Relaxed structures: P-6m2 WC(11-20) on I4/mmm In(101)

2 cells of WC(11-20) on 3 of In(101), with [1-101] along [1-3-1]; the film is strained by +1.3% and −1.0% in the plane and +0.0% along its normal. The learned potential PET-MAD placed the film on the substrate, for up to three pairs of terminations. DFT then relaxed up to 6 Å on each side of the interface, with the rest of the substrate held and the rest of the film rigid, and the same atoms of each slab alone.

The strained slab of P-6m2 WC(11-20) alone (16 C and 16 W atoms), relaxed in r2SCAN+rVV10:
32
Lattice="4.9605 2.8819 0 -4.9605 2.8819 0 0 0 23.04" pbc="T T F"
W 0.077 1.149 6.537
W -2.403 2.59 6.537
C 2.041 1.679 6.591
C -0.439 3.119 6.591
C -1.625 1.059 7.887
C -4.105 2.5 7.887
W 1.278 3.232 7.886
W -1.202 4.673 7.886
W 0.036 1.073 9.352
C 2.105 1.795 9.351
W -2.445 2.514 9.352
C -0.375 3.236 9.351
C -1.616 1.075 10.804
C -4.096 2.516 10.804
W 1.279 3.237 10.795
W -1.201 4.678 10.795
C 2.107 1.8 12.248
C -0.374 3.241 12.248
W 0.039 1.075 12.254
W -2.442 2.516 12.254
C -1.614 1.078 13.696
C -4.094 2.519 13.696
W 1.273 3.228 13.696
W -1.207 4.669 13.696
W 0.036 1.071 15.198
C 2.098 1.786 15.165
W -2.444 2.511 15.198
C -0.382 3.227 15.165
W 1.322 3.32 16.491
C 3.286 3.852 16.461
W -1.158 4.761 16.491
C 0.806 5.293 16.461
